Relaxed surfaces of AlScLi2Mg12O16 (P4/mmm)

Miller indices refer to the conventional cell with roughly a = 5.9 Å, c = 8.4 Å. A slab's termination, or an adsorbate's site, needn't be the most stable one. Unless it was free, the lattice is the bulk crystal's, which may come from another functional.

A (001) slab (2 Al, 4 Li, 24 Mg, 32 O and 2 Sc atoms), relaxed in r2SCAN+rVV10 with the first 32 atoms held:
64
Lattice="5.9259 0 0 0 5.9259 0 0 0 29.5576" pbc="T T F"
O 0 0 11.473
O 2.963 0 11.638
Mg 1.466 1.466 11.611
Mg 4.46 1.466 11.611
O 0 2.963 11.638
O 2.963 2.963 11.635
Mg 1.466 4.46 11.611
Mg 4.46 4.46 11.611
Li 0 0 13.732
Mg 2.963 0 13.732
O 1.493 1.493 13.732
O 4.433 1.493 13.732
Mg 0 2.963 13.732
Sc 2.963 2.963 13.732
O 1.493 4.433 13.732
O 4.433 4.433 13.732
O 2.963 0 15.826
O 0 2.963 15.826
O 2.963 2.963 15.829
Mg 1.466 1.466 15.853
Mg 4.46 1.466 15.853
Mg 1.466 4.46 15.853
Mg 4.46 4.46 15.853
O 0 0 15.99
Al 0 0 17.92
Mg 2.963 0 17.92
O 1.38 1.38 17.92
O 4.546 1.38 17.92
Mg 0 2.963 17.92
Li 2.963 2.963 17.92
O 1.38 4.546 17.92
O 4.546 4.546 17.92
O 2.963 0 7.434
O 0 2.963 7.434
O 2.963 2.963 7.414
Mg 1.506 1.506 7.502
Mg 4.42 1.506 7.502
Mg 1.506 4.42 7.502
Mg 4.42 4.42 7.502
O 0 0 7.571
Al 0 0 9.531
Mg 2.963 0 9.54
O 1.379 1.379 9.546
O 4.547 1.379 9.546
Mg 0 2.963 9.54
Li 2.963 2.963 9.548
O 1.379 4.547 9.546
O 4.547 4.547 9.546
O 0 0 19.848
O 2.963 0 20.001
Mg 1.465 1.465 19.993
Mg 4.461 1.465 19.993
O 0 2.963 20.001
O 2.963 2.963 20.044
Mg 1.465 4.461 19.993
Mg 4.461 4.461 19.993
Li 0 0 22.103
Mg 2.963 0 22.068
O 1.507 1.507 22.109
O 4.419 1.507 22.109
Mg 0 2.963 22.068
Sc 2.963 2.963 22.109
O 1.507 4.419 22.109
O 4.419 4.419 22.109

A (001) slab (2 Al, 4 Li, 24 Mg, 32 O and 2 Sc atoms), relaxed in r2SCAN+rVV10 with the first 32 atoms held:
64
Lattice="5.9259 0 0 0 5.9259 0 0 0 29.7221" pbc="T T F"
Li 0 0 11.638
Mg 2.963 0 11.638
O 1.493 1.493 11.638
O 4.433 1.493 11.638
Mg 0 2.963 11.638
Sc 2.963 2.963 11.638
O 1.493 4.433 11.638
O 4.433 4.433 11.638
O 2.963 0 13.732
O 0 2.963 13.732
O 2.963 2.963 13.735
Mg 1.466 1.466 13.759
Mg 4.46 1.466 13.759
Mg 1.466 4.46 13.759
Mg 4.46 4.46 13.759
O 0 0 13.896
Al 0 0 15.826
Mg 2.963 0 15.826
O 1.38 1.38 15.826
O 4.546 1.38 15.826
Mg 0 2.963 15.826
Li 2.963 2.963 15.826
O 1.38 4.546 15.826
O 4.546 4.546 15.826
O 0 0 17.755
O 2.963 0 17.92
Mg 1.466 1.466 17.893
Mg 4.46 1.466 17.893
O 0 2.963 17.92
O 2.963 2.963 17.917
Mg 1.466 4.46 17.893
Mg 4.46 4.46 17.893
Mg 2.963 0 7.426
O 1.348 1.348 7.426
O 4.578 1.348 7.426
Mg 0 2.963 7.426
O 1.348 4.578 7.426
O 4.578 4.578 7.426
Li 2.963 2.963 7.472
Al 0 0 7.58
O 0 0 9.447
O 2.963 0 9.541
Mg 1.47 1.47 9.514
Mg 4.456 1.47 9.514
O 0 2.963 9.541
O 2.963 2.963 9.526
Mg 1.47 4.456 9.514
Mg 4.456 4.456 9.514
Li 0 0 20.021
Mg 2.963 0 20.013
O 1.494 1.494 20.009
O 4.432 1.494 20.009
Mg 0 2.963 20.013
Sc 2.963 2.963 20.023
O 1.494 4.432 20.009
O 4.432 4.432 20.009
O 2.963 0 22.123
Mg 1.443 1.443 22.109
Mg 4.483 1.443 22.109
O 0 2.963 22.123
O 2.963 2.963 22.143
Mg 1.443 4.483 22.109
Mg 4.483 4.483 22.109
O 0 0 22.273
